Relaxed structures from a DFT study of the C11b MoSi2(110) / 28.2 O atoms per nm² / C11b MoSi2(110) junction

They can include metastable forms and reference structures, such as a clean host or a free molecule. Learned potentials proposed many of the starting structures, and made any amorphous part.

One of the parted halves (Mo21O2Si39), relaxed in r2SCAN with the first 24 atoms held:
62
Lattice="9.0348 0 0 4.4962 7.8366 0 0 0 42" pbc="T T F"
Si 1.114 0.645 6.5
Si 5.632 0.645 6.5
Mo 3.383 1.959 6.5
Mo 7.9 1.959 6.5
Si 5.651 3.273 6.5
Si 10.169 3.273 6.5
Si 3.362 4.564 6.5
Si 7.88 4.564 6.5
Mo 5.631 5.877 6.5
Mo 10.148 5.877 6.5
Si 7.899 7.191 6.5
Si 12.417 7.191 6.5
Mo 0 0 8.764
Mo 4.517 0 8.764
Si 2.268 1.314 8.764
Si 6.786 1.314 8.764
Si 4.497 2.604 8.764
Si 9.014 2.604 8.764
Mo 2.248 3.918 8.764
Mo 6.765 3.918 8.764
Si 4.517 5.232 8.764
Si 9.034 5.232 8.764
Si 6.745 6.523 8.764
Si 11.262 6.523 8.764
Si 1.112 0.642 11.04
Si 5.643 0.645 11.049
Mo 3.392 1.954 11.005
Mo 7.894 1.961 11.012
Si 5.646 3.272 11.034
Si 10.164 3.271 11.012
Si 3.376 4.572 11.039
Si 7.883 4.566 11.037
Mo 5.631 5.873 11.013
Mo 10.148 5.883 11.021
Si 7.897 7.186 11.017
Si 12.405 7.185 11.03
Mo 0.029 0.01 13.227
Si 2.28 1.321 13.229
Mo 11.275 3.916 13.241
Si 4.537 2.603 13.308
Si 9.017 2.613 13.273
Mo 6.762 3.938 13.273
Si 9.032 5.227 13.291
Si 4.503 5.264 13.349
Si 6.748 6.524 13.322
Mo 9.028 7.83 13.291
Si 6.81 1.295 13.354
Si 11.281 6.529 13.398
Si 1.143 0.734 15.355
Mo 3.399 1.943 15.414
Mo 7.914 2.005 15.505
Si 10.209 3.263 15.512
Si 3.322 4.481 15.513
Si 7.849 4.62 15.515
Mo 10.16 5.847 15.522
Si 5.651 3.308 15.649
Mo 5.611 5.921 15.558
Si 7.873 7.209 15.563
Mo 5.664 0.668 15.719
Si 12.495 7.79 16.897
O 10.948 7.146 17.049
O 4.531 6.619 17.176

One of the parted halves (Mo22O18Si47), relaxed in r2SCAN with the first 24 atoms held:
87
Lattice="9.0348 0 0 4.4962 7.8366 0 0 0 42" pbc="T T F"
Si 3.133 0.943 31.657
Si 7.65 0.943 31.657
Mo 5.401 2.256 31.657
Mo 9.919 2.256 31.657
Si 3.152 3.57 31.657
Si 7.67 3.57 31.657
Si 5.381 4.861 31.657
Si 9.898 4.861 31.657
Mo 7.649 6.175 31.657
Mo 12.167 6.175 31.657
Si 5.4 7.489 31.657
Si 9.918 7.489 31.657
Mo 2.018 0.297 33.921
Mo 6.536 0.297 33.921
Si 4.287 1.611 33.921
Si 8.804 1.611 33.921
Si 1.998 2.902 33.921
Si 6.515 2.902 33.921
Mo 4.266 4.216 33.921
Mo 8.784 4.216 33.921
Si 6.535 5.529 33.921
Si 11.052 5.529 33.921
Si 4.246 6.82 33.921
Si 8.763 6.82 33.921
O 4.437 5.074 18.871
O 10.905 3.62 19.147
O 7.024 5.77 19.335
Si 3.358 4.11 19.618
O 8.898 1.861 19.803
O 9.723 6.212 19.844
Si 5.516 5.753 19.931
O 3.495 0.27 20.029
O 4.181 2.79 20.041
Si 8.166 6.517 20.227
O 5.117 7.278 20.298
Si 9.986 2.933 20.355
O 11.623 7.771 20.624
Si 8.605 0.579 20.783
Si 3.53 1.593 20.922
O 2.946 5.089 20.914
Si 10.913 6.365 20.946
O 2.029 2.095 21.262
O 9.283 4.001 21.314
O 5.472 4.849 21.306
O 7.892 6.086 21.772
O 8.655 1.284 22.265
O 4.355 1.379 22.291
O 10.304 6.175 22.432
Si 4.467 4.991 22.589
Si 8.973 5.076 22.551
O 4.186 6.593 22.776
Mo 8.781 1.652 24.085
Mo 4.25 1.591 24.163
Si 4.259 6.865 24.48
Mo 6.512 0.329 24.936
Si 1.97 2.902 24.898
Si 6.524 2.902 24.894
Mo 4.265 4.159 24.909
Mo 8.761 4.251 24.928
Si 6.502 5.56 24.922
Mo 1.994 0.356 24.976
Si 11.057 5.516 24.966
Si 8.715 6.88 24.97
Si 7.698 0.959 27.024
Si 3.168 0.971 27.063
Si 7.657 3.549 27.128
Si 3.145 3.558 27.131
Si 5.377 4.872 27.119
Si 9.903 4.866 27.141
Si 5.384 7.513 27.138
Si 9.926 7.515 27.143
Mo 5.4 2.26 27.151
Mo 9.912 2.272 27.161
Mo 7.654 6.17 27.171
Mo 12.176 6.173 27.166
Mo 2.018 0.299 29.402
Mo 6.536 0.303 29.41
Si 4.281 1.612 29.384
Si 8.794 1.611 29.38
Si 1.999 2.903 29.377
Si 6.517 2.9 29.371
Mo 4.268 4.215 29.421
Mo 8.784 4.219 29.419
Si 6.527 5.524 29.396
Si 11.056 5.532 29.377
Si 4.248 6.828 29.393
Si 8.769 6.829 29.395

One of the parted halves (Mo21O19Si48), relaxed in r2SCAN with the first 24 atoms held:
88
Lattice="9.0348 0 0 4.4962 7.8366 0 0 0 42" pbc="T T F"
Si 1.114 0.645 6.5
Si 5.632 0.645 6.5
Mo 3.383 1.959 6.5
Mo 7.9 1.959 6.5
Si 5.651 3.273 6.5
Si 10.169 3.273 6.5
Si 3.362 4.564 6.5
Si 7.88 4.564 6.5
Mo 5.631 5.877 6.5
Mo 10.148 5.877 6.5
Si 7.899 7.191 6.5
Si 12.417 7.191 6.5
Mo 0 0 8.764
Mo 4.517 0 8.764
Si 2.268 1.314 8.764
Si 6.786 1.314 8.764
Si 4.497 2.604 8.764
Si 9.014 2.604 8.764
Mo 2.248 3.918 8.764
Mo 6.765 3.918 8.764
Si 4.517 5.232 8.764
Si 9.034 5.232 8.764
Si 6.745 6.523 8.764
Si 11.262 6.523 8.764
Si 1.118 0.647 11.024
Si 5.637 0.645 11.034
Mo 3.379 1.958 11.02
Mo 7.895 1.96 11.008
Si 5.648 3.268 11.026
Si 10.162 3.268 11.041
Si 3.368 4.569 11.025
Si 7.885 4.564 11.028
Mo 5.634 5.873 11.01
Mo 10.148 5.87 11.011
Si 7.898 7.186 11.041
Si 12.417 7.192 11.052
Mo 6.769 3.925 13.242
Mo 13.52 7.828 13.228
Si 2.274 1.292 13.296
Si 6.751 1.298 13.339
Si 4.517 2.608 13.293
Si 9.016 2.555 13.297
Mo 11.273 3.909 13.296
Si 4.512 5.232 13.311
Si 9.014 5.229 13.295
Si 6.728 6.545 13.325
Si 11.276 6.552 13.311
Mo 9.033 7.831 13.284
Si 10.016 3.503 15.433
Mo 3.5 1.92 15.486
Mo 7.834 1.966 15.457
Si 5.656 3.309 15.528
Mo 5.649 5.854 15.459
Mo 10.16 5.907 15.534
Si 7.887 7.147 15.507
Si 12.453 7.186 15.517
Si 3.36 4.589 15.558
Si 7.834 4.578 15.562
Mo 5.655 0.721 15.924
O 9.982 2.132 16.5
O 3.137 1.952 17.78
Si 1.501 2.01 18.023
Si 9.873 6.487 18.037
O 5.365 0.428 18.092
Si 4.483 1.644 18.704
O 0.852 0.744 18.797
O 5.441 2.942 18.888
O 10.216 3.336 18.888
O 8.487 6.222 18.949
O 10.99 6.126 19.212
O 4.418 5.309 19.437
Si 5.429 4.164 19.983
O 3.756 1.209 20.066
Si 12.208 6.002 20.234
Si 9.359 0.644 20.36
O 6.81 4.865 20.386
Si 10.029 3.365 20.525
Si 8.193 5.724 20.461
O 12.611 7.521 20.619
O 9.002 2.139 20.857
O 9.299 4.697 21.016
O 1.569 0.135 21.233
O 4.743 3.444 21.266
Si 3.107 0.588 21.419
Si 3.132 3.389 21.56
O 2.939 5.085 21.591
O 8.283 6.954 21.565
O 3.146 1.908 22.416

One of the parted halves (Mo22OSi38), relaxed in r2SCAN with the first 24 atoms held:
61
Lattice="9.0348 0 0 4.4962 7.8366 0 0 0 42" pbc="T T F"
Si 3.133 0.943 31.657
Si 7.65 0.943 31.657
Mo 5.401 2.256 31.657
Mo 9.919 2.256 31.657
Si 3.152 3.57 31.657
Si 7.67 3.57 31.657
Si 5.381 4.861 31.657
Si 9.898 4.861 31.657
Mo 7.649 6.175 31.657
Mo 12.167 6.175 31.657
Si 5.4 7.489 31.657
Si 9.918 7.489 31.657
Mo 2.018 0.297 33.921
Mo 6.536 0.297 33.921
Si 4.287 1.611 33.921
Si 8.804 1.611 33.921
Si 1.998 2.902 33.921
Si 6.515 2.902 33.921
Mo 4.266 4.216 33.921
Mo 8.784 4.216 33.921
Si 6.535 5.529 33.921
Si 11.052 5.529 33.921
Si 4.246 6.82 33.921
Si 8.763 6.82 33.921
O 9.772 3.086 23.513
Si 2.132 2.838 24.458
Mo 8.872 1.535 24.591
Mo 4.312 1.538 24.742
Si 6.519 2.919 24.754
Si 4.218 6.791 24.777
Si 8.749 6.778 24.776
Mo 8.748 4.244 24.949
Si 6.532 5.509 24.946
Si 11.062 5.564 24.919
Mo 2.03 0.258 25.001
Mo 6.552 0.302 24.973
Mo 4.247 4.213 24.962
Si 3.144 0.941 27.135
Si 7.674 0.947 27.087
Mo 5.381 2.255 27.132
Mo 9.89 2.251 27.08
Si 3.133 3.562 27.078
Si 7.649 3.568 27.089
Si 5.375 4.866 27.141
Si 9.893 4.867 27.117
Si 5.379 7.475 27.139
Si 9.9 7.482 27.121
Mo 7.643 6.172 27.193
Mo 12.159 6.163 27.178
Mo 2.017 0.307 29.41
Mo 6.538 0.305 29.407
Si 4.284 1.61 29.38
Si 8.802 1.612 29.356
Si 1.998 2.902 29.389
Si 6.52 2.903 29.397
Mo 4.266 4.209 29.41
Mo 8.788 4.21 29.403
Si 6.525 5.525 29.393
Si 11.044 5.525 29.385
Si 4.249 6.826 29.401
Si 8.773 6.826 29.402
